Relaxed point defects in NaZr2Cu3O6 (P63/mcm)

Each is one defect in a periodic cell, named by the atoms that it adds and removes. Nearby atoms may have rearranged, and its site needn't be the most stable one. Unless it was free, the lattice is the bulk crystal's, which may come from another functional.

Zr in place of one O atom (Cu18Na6O35Zr13, charge -3, atomic moments summing to 0.6 μB), loosely relaxed in r2SCAN:
72
Lattice="8.6196 4.9765 0 0 9.953 0 0 0 11.5745" pbc="T T T"
Zr 2.783 1.671 0.135
Zr 5.707 6.566 0.194
Zr 5.698 3.292 0.27
Zr 2.8 8.235 0.26
O 4.64 4.931 0.816
O 1.749 3.223 1.042
O 7.634 6.761 0.985
O 7.754 9.946 1.028
O 7.665 13.145 0.974
O 1.719 6.656 1.052
O 4.75 8.544 1.257
O 4.614 11.482 1.279
Cu 1.743 9.929 2.201
Cu 4.934 7.281 2.844
Cu 2.297 7.514 2.844
Cu 1.861 2.992 2.856
Cu 5.238 4.947 2.878
Cu 7.185 6.388 2.859
Zr 4.205 9.834 2.91
Cu 7.671 9.947 2.85
Cu 5.088 12.524 2.906
Cu 7.261 13.547 2.859
O 2.474 10.075 4.483
O 4.814 8.432 4.568
O 4.713 11.552 4.608
O 1.852 3.077 4.691
O 7.71 6.726 4.726
O 1.809 6.752 4.662
O 7.856 9.952 4.666
O 7.748 13.177 4.74
O 4.698 4.956 4.949
Zr 5.756 6.6 5.54
Zr 2.891 8.284 5.537
Zr 5.782 13.28 5.502
Zr 0.005 3.295 5.679
Zr 0.03 6.661 5.726
Zr 2.907 11.599 5.837
Na 8.61 4.979 6.017
Na 2.889 4.994 6.142
Na 5.744 9.943 6.156
O 0.725 4.957 6.823
O 6.471 4.987 6.79
O 4.05 7.038 6.797
O 6.854 8.041 6.805
O 1.161 8.104 6.808
O 6.839 11.857 6.821
O 1.093 1.86 6.861
O 4.085 2.996 6.86
O 3.468 9.91 6.918
Cu 0.631 4.942 8.628
Cu 6.765 7.985 8.638
Cu 1.197 8.092 8.65
Cu 1.1 1.865 8.682
Cu 4.114 2.901 8.712
Cu 6.388 4.964 8.661
Cu 4.06 7.135 8.683
Cu 6.749 11.908 8.659
Cu 3.322 9.875 8.764
O 0.633 4.955 10.432
O 1.053 1.865 10.499
O 6.388 4.966 10.541
O 6.74 8.042 10.471
O 1.106 8.057 10.484
O 6.725 11.838 10.495
O 3.984 2.919 10.562
O 3.994 7.031 10.573
O 3.316 9.929 10.629
Na 2.79 4.971 11.24
Na 8.542 4.953 11.244
Na 5.641 9.944 11.212
Zr 8.519 8.283 11.558
Zr 8.575 11.626 11.556

Zr in place of one Na atom (Cu18Na5O36Zr13, charge +3), loosely relaxed in r2SCAN:
72
Lattice="8.6196 4.9765 0 0 9.953 0 0 0 11.5745" pbc="T T T"
Zr 2.92 8.271 0.032
Zr 8.617 8.348 0.029
Zr 5.704 13.241 0.034
Na 2.874 4.975 0.068
O 1.799 3.091 1.024
O 5.043 4.986 1.028
O 7.681 6.594 1.017
O 1.783 6.849 1.028
O 1.873 9.959 1.017
O 7.69 13.304 1.02
O 4.716 8.133 1.052
O 7.844 9.967 1.057
O 4.683 11.76 1.055
Cu 1.761 3.053 2.868
Cu 5.093 4.977 2.871
Cu 7.638 6.69 2.878
Cu 1.77 6.901 2.871
Cu 4.691 8.124 2.893
Cu 1.979 9.957 2.878
Cu 7.859 9.956 2.897
Cu 4.69 11.781 2.895
Cu 7.63 13.216 2.879
O 1.786 3.092 4.688
O 5.045 4.977 4.69
O 7.548 6.832 4.688
O 1.789 6.857 4.69
O 4.68 8.105 4.708
O 2.144 9.953 4.688
O 7.879 9.953 4.711
O 4.681 11.798 4.71
O 7.549 13.072 4.689
Na 2.874 4.977 5.741
Na 0.001 0 5.786
Zr 5.749 3.318 5.785
Zr 0.001 6.638 5.788
Zr 5.749 6.635 5.788
Zr 2.873 8.296 5.786
Zr 8.618 8.291 5.786
Na 5.747 9.953 5.834
Zr 2.872 11.61 5.788
O 1.072 1.857 6.885
O 3.94 3.131 6.863
O 0.742 4.976 6.862
O 6.477 4.976 6.883
O 3.941 6.825 6.866
O 1.073 8.098 6.885
O 6.832 8.073 6.885
O 3.576 9.953 6.885
O 6.834 11.837 6.886
Cu 0.99 1.714 8.695
Cu 3.932 3.145 8.678
Cu 0.76 4.972 8.677
Cu 6.644 4.97 8.693
Cu 3.93 6.808 8.68
Cu 6.855 8.027 8.703
Cu 0.985 8.24 8.694
Cu 3.526 9.951 8.703
Cu 6.86 11.88 8.705
O 3.943 3.163 10.517
O 0.771 4.962 10.516
O 3.909 6.8 10.521
O 6.843 8.075 10.546
O 3.575 9.941 10.546
O 6.827 11.842 10.549
O 0.932 1.625 10.554
O 6.747 4.969 10.554
O 0.943 8.332 10.555
Zr 2.918 1.687 11.543
Zr 5.701 6.656 11.546
Na 5.748 9.953 11.48
Zr 0.006 6.582 11.551
Zr 0.001 9.951 11.57

Zr in place of one Na atom (Cu18Na5O36Zr13, charge +2, atomic moments summing to 0.7 μB), loosely relaxed in r2SCAN:
72
Lattice="8.6196 4.9765 0 0 9.953 0 0 0 11.5745" pbc="T T T"
Zr 0.01 0.009 0.005
Na 2.872 4.971 0.058
Zr 5.714 13.229 0.15
Zr 8.593 8.342 0.155
Zr 2.939 8.301 0.279
O 1.823 3.077 1.03
O 5.045 5.025 1.015
O 7.653 6.599 1.011
O 1.733 6.785 1.026
O 4.845 8.088 1.04
O 1.883 10.012 1.032
O 7.693 13.244 1.028
O 7.852 10.04 1.051
O 4.628 11.738 1.06
Cu 1.762 3.065 2.866
Cu 5.089 4.983 2.85
Cu 7.613 6.698 2.862
Cu 1.833 6.964 2.871
Cu 4.594 8.139 2.876
Cu 2.114 9.833 2.878
Cu 7.873 9.982 2.886
Cu 4.665 11.744 2.892
Cu 7.627 13.18 2.878
O 1.796 3.093 4.688
O 5.036 4.973 4.671
O 7.547 6.83 4.675
O 1.793 6.858 4.706
O 4.667 8.108 4.709
O 2.158 9.951 4.71
O 7.881 9.961 4.705
O 4.68 11.786 4.712
O 7.557 13.073 4.693
Na 2.874 4.976 5.741
Zr 0.007 6.639 5.8
Zr 5.742 6.637 5.767
Zr 2.876 8.296 5.8
Zr 8.617 8.29 5.76
Na 0.001 9.952 5.782
Na 5.747 9.953 5.838
Zr 2.873 11.606 5.803
Zr 5.748 13.27 5.766
O 1.062 1.856 6.869
O 3.944 3.137 6.86
O 0.738 4.967 6.859
O 6.463 4.98 6.864
O 3.957 6.826 6.881
O 1.074 8.095 6.904
O 6.83 8.069 6.867
O 3.578 9.954 6.913
O 6.83 11.838 6.881
Cu 0.988 1.756 8.681
Cu 3.96 3.174 8.679
Cu 0.747 4.944 8.675
Cu 6.552 5.035 8.684
Cu 3.975 6.808 8.708
Cu 6.818 7.996 8.692
Cu 1.013 8.236 8.72
Cu 3.524 9.94 8.738
Cu 6.858 11.864 8.703
O 0.905 1.702 10.526
O 3.996 3.191 10.511
O 0.764 4.89 10.508
O 6.724 4.946 10.531
O 3.834 6.837 10.548
O 6.876 8.112 10.53
O 6.792 11.856 10.539
O 0.971 8.34 10.574
O 3.574 9.893 10.576
Zr 2.89 1.689 11.419
Zr 0.033 6.589 11.405
Zr 5.685 6.637 11.37
Na 5.751 9.957 11.503

Zr in place of one Cu atom (Cu17Na6O36Zr13, charge +3), relaxed in r2SCAN:
72
Lattice="8.6196 4.9765 0 0 9.953 0 0 0 11.5745" pbc="T T T"
Zr 2.841 1.704 0.042
Na 2.844 4.998 0.012
Na 8.577 4.992 0.047
Zr 5.735 6.644 0.086
Zr 8.571 11.615 0.083
O 1.747 3.132 1.075
O 4.962 4.956 1.079
O 1.795 6.904 1.086
O 7.554 6.861 1.082
O 7.85 9.936 1.067
O 4.695 11.784 1.092
O 7.485 13.11 1.081
O 4.525 8.19 1.294
O 2.373 9.902 1.32
Cu 1.685 3.203 2.892
Cu 4.972 4.904 2.892
Cu 1.804 6.881 2.893
Cu 7.612 6.891 2.892
Cu 5.252 7.318 2.89
Zr 3.509 9.4 2.892
Cu 7.847 9.935 2.891
Cu 4.841 11.826 2.891
Cu 7.426 13.08 2.893
O 4.526 8.19 4.485
O 2.369 9.904 4.462
O 1.747 3.132 4.709
O 4.962 4.957 4.706
O 1.793 6.903 4.699
O 7.553 6.862 4.701
O 7.846 9.937 4.715
O 4.697 11.783 4.69
O 7.483 13.109 4.705
Zr 2.845 1.705 5.741
Na 8.577 4.994 5.733
Zr 5.735 6.647 5.7
Zr 8.569 11.613 5.703
Na 2.843 4.998 5.77
Zr 5.735 3.342 5.87
Zr 8.597 8.317 5.892
Na 5.727 9.981 5.923
Zr 2.81 8.29 5.954
O 1.052 1.793 6.838
O 3.886 3.11 6.842
O 6.451 5.052 6.838
O 3.962 6.868 6.836
O 6.741 8.099 6.847
O 0.987 8.158 6.843
O 3.544 9.995 6.848
O 0.722 5.027 6.855
O 6.817 11.825 6.863
Cu 1.048 1.767 8.677
Cu 3.892 3.08 8.679
Cu 0.714 5.011 8.68
Cu 6.452 5.068 8.677
Cu 3.981 6.906 8.679
Cu 6.743 8.079 8.679
Cu 1 8.172 8.677
Cu 3.503 9.974 8.679
Cu 6.816 11.845 8.68
O 1.051 1.79 10.516
O 3.887 3.107 10.517
O 0.721 5.027 10.505
O 6.45 5.053 10.516
O 3.963 6.869 10.522
O 6.742 8.098 10.512
O 0.987 8.155 10.51
O 3.545 9.995 10.51
O 6.818 11.822 10.497
Zr 2.807 8.29 11.401
Na 5.727 9.981 11.439
Zr 5.738 3.344 11.487
Zr 8.6 8.313 11.464

Zr in place of one Cu atom (Cu17Na6O36Zr13, charge +2, atomic moments summing to 0.7 μB), loosely relaxed in r2SCAN:
72
Lattice="8.6196 4.9765 0 0 9.953 0 0 0 11.5745" pbc="T T T"
Na 2.845 4.997 0.012
Na 8.579 4.996 0.041
Zr 2.861 1.708 0.074
Zr 5.732 6.651 0.105
Zr 8.568 11.622 0.114
O 1.74 3.143 1.071
O 4.968 4.953 1.071
O 1.796 6.871 1.06
O 7.567 6.86 1.081
O 7.849 9.92 1.063
O 4.703 11.857 1.059
O 7.487 13.125 1.073
O 4.521 8.149 1.28
O 2.349 9.897 1.26
Cu 1.692 3.215 2.891
Cu 4.978 4.874 2.891
Cu 1.784 6.844 2.894
Cu 7.617 6.899 2.894
Cu 5.24 7.284 2.89
Zr 3.435 9.298 2.893
Cu 7.853 9.94 2.889
Cu 4.801 11.828 2.892
Cu 7.443 13.082 2.891
O 4.525 8.15 4.499
O 2.347 9.897 4.525
O 1.742 3.142 4.709
O 4.968 4.953 4.71
O 1.795 6.872 4.728
O 7.565 6.862 4.708
O 7.845 9.92 4.716
O 4.703 11.856 4.725
O 7.49 13.122 4.708
Zr 2.859 1.707 5.71
Na 8.578 4.997 5.74
Zr 5.725 6.651 5.681
Zr 8.563 11.615 5.672
Na 2.844 4.997 5.77
Zr 5.739 3.342 5.898
Zr 8.608 8.315 5.913
Na 5.724 9.983 5.865
Zr 2.816 8.288 5.97
O 1.064 1.794 6.843
O 6.455 5.075 6.843
O 3.969 6.86 6.844
O 6.737 8.108 6.842
O 0.982 8.157 6.843
O 3.876 3.133 6.852
O 0.72 5.036 6.858
O 3.566 10.003 6.851
O 6.819 11.808 6.865
Cu 1.057 1.777 8.679
Cu 3.881 3.114 8.677
Cu 0.708 5.013 8.681
Cu 6.455 5.091 8.678
Cu 3.99 6.902 8.681
Cu 6.736 8.09 8.677
Cu 0.998 8.173 8.675
Cu 3.537 9.973 8.679
Cu 6.815 11.829 8.681
O 1.066 1.793 10.514
O 3.875 3.133 10.503
O 0.718 5.035 10.504
O 6.454 5.074 10.513
O 3.971 6.86 10.518
O 6.735 8.108 10.512
O 0.979 8.158 10.507
O 3.565 10.002 10.507
O 6.821 11.804 10.496
Zr 2.806 8.287 11.386
Zr 8.604 8.307 11.442
Zr 5.737 3.341 11.456
Na 5.722 9.981 11.496
